Relaxed structures from a DFT study of WF6 adsorbed on bare rutile SnO2(110)

They can include metastable forms and reference structures, such as a clean host or a free molecule. Learned potentials proposed many of the starting structures, and made any amorphous part.

A slab (F6O96Sn48W), relaxed in r2SCAN+rVV10 with the first 72 atoms held:
151
Lattice="11.7086 0 0 4.0184 10.9974 0 0 0 34" pbc="T T F"
O 7.163 0.916 5
O 9.784 2.749 5
O 12.405 4.582 5
O 3.318 6.415 5
O 5.939 8.248 5
O 8.56 10.081 5
Sn 5.852 0 6.164
Sn 8.473 1.833 6.164
Sn 11.095 3.666 6.164
Sn 13.716 5.498 6.164
Sn 4.628 7.331 6.164
Sn 7.25 9.164 6.164
O 9.682 0.104 6.285
O 4.644 1.728 6.286
O 12.303 1.937 6.285
O 7.265 3.561 6.286
O 3.216 3.77 6.285
O 9.886 5.394 6.286
O 5.837 5.603 6.285
O 12.507 7.226 6.286
O 8.458 7.436 6.285
O 3.42 9.059 6.286
O 11.079 9.269 6.285
O 6.041 10.892 6.286
Sn 11.706 0 6.57
Sn 2.619 1.833 6.57
Sn 5.24 3.666 6.57
Sn 7.861 5.498 6.57
Sn 10.482 7.331 6.57
Sn 13.104 9.164 6.57
O 7.163 0.916 7.616
O 9.784 2.749 7.616
O 12.405 4.582 7.616
O 3.318 6.415 7.616
O 5.939 8.248 7.616
O 8.56 10.08 7.616
O 11.706 0 8.556
O 2.619 1.833 8.556
O 5.24 3.666 8.556
O 7.861 5.499 8.556
O 10.482 7.332 8.556
O 13.103 9.165 8.556
Sn 7.163 0.916 9.634
Sn 9.784 2.749 9.634
Sn 12.405 4.582 9.634
Sn 3.317 6.415 9.634
Sn 5.939 8.248 9.634
Sn 8.56 10.081 9.634
O 9.226 0.756 9.745
O 5.099 1.077 9.744
O 11.848 2.589 9.745
O 7.72 2.91 9.744
O 2.76 4.421 9.745
O 10.341 4.743 9.744
O 5.381 6.254 9.745
O 12.962 6.576 9.744
O 8.002 8.087 9.745
O 3.875 8.409 9.744
O 10.623 9.92 9.745
O 6.496 10.242 9.744
Sn 1.308 0.916 9.898
Sn 3.929 2.749 9.898
Sn 6.551 4.582 9.898
Sn 9.172 6.415 9.898
Sn 11.793 8.248 9.898
Sn 14.414 10.081 9.898
O 11.706 0 11.166
O 2.619 1.833 11.166
O 5.24 3.666 11.166
O 7.861 5.498 11.166
O 10.482 7.331 11.166
O 13.104 9.164 11.166
O 7.167 0.919 11.722
O 9.78 2.746 11.721
O 12.402 4.58 11.717
O 3.318 6.416 11.717
O 5.938 8.248 11.717
O 8.563 10.083 11.717
Sn 5.855 0.002 12.989
Sn 8.473 1.833 13.005
Sn 11.092 3.664 12.988
Sn 13.715 5.498 12.981
Sn 4.628 7.331 12.985
Sn 7.25 9.165 12.981
O 9.645 0.158 13.148
O 4.682 1.673 13.142
O 12.265 1.992 13.142
O 7.302 3.507 13.149
O 3.175 3.827 13.137
O 9.925 5.339 13.142
O 5.797 5.66 13.139
O 12.546 7.169 13.137
O 8.419 7.493 13.137
O 3.46 9.002 13.139
O 11.041 9.323 13.142
O 6.081 10.836 13.137
Sn -0.001 -0.001 13.248
Sn 2.619 1.833 13.249
Sn 5.239 3.666 13.248
Sn 7.861 5.5 13.248
Sn 10.482 7.331 13.249
Sn 13.104 9.163 13.248
O 7.155 0.91 14.334
O 9.792 2.755 14.334
O 12.41 4.585 14.324
O 3.318 6.415 14.328
O 5.939 8.248 14.328
O 8.556 10.077 14.324
O 2.62 1.832 15.268
O 5.223 3.682 15.266
O 7.853 5.521 15.266
O 10.483 7.331 15.268
O 13.113 9.141 15.266
O 4.035 10.981 15.266
Sn 7.161 0.914 16.331
Sn 9.787 2.751 16.33
Sn 12.409 4.584 16.305
Sn 3.32 6.415 16.31
Sn 5.939 8.247 16.31
Sn 8.558 10.078 16.306
O 9.194 0.804 16.526
O 7.755 2.861 16.525
O 5.13 1.016 16.586
O 11.819 2.649 16.585
O 2.726 4.479 16.61
O 10.389 4.694 16.586
O 5.344 6.309 16.612
O 13.005 6.522 16.61
O 7.962 8.14 16.61
O 3.914 8.353 16.612
O 10.578 9.969 16.586
O 6.532 10.184 16.61
Sn 1.307 0.921 16.715
Sn 3.932 2.744 16.715
Sn 6.555 4.576 16.698
Sn 9.177 6.411 16.715
Sn 11.79 8.251 16.715
Sn 14.411 10.086 16.699
O 11.684 0.025 17.882
O 2.62 1.833 17.888
O 5.264 3.64 17.882
O 7.878 5.467 17.882
O 10.484 7.33 17.888
O 13.089 9.195 17.882
F 7.394 1.079 18.731
F 9.558 2.59 18.729
F 9.515 0.344 20.014
F 7.432 3.327 20.009
W 8.476 1.837 20.083
F 7.4 1.088 21.343
F 9.553 2.592 21.338
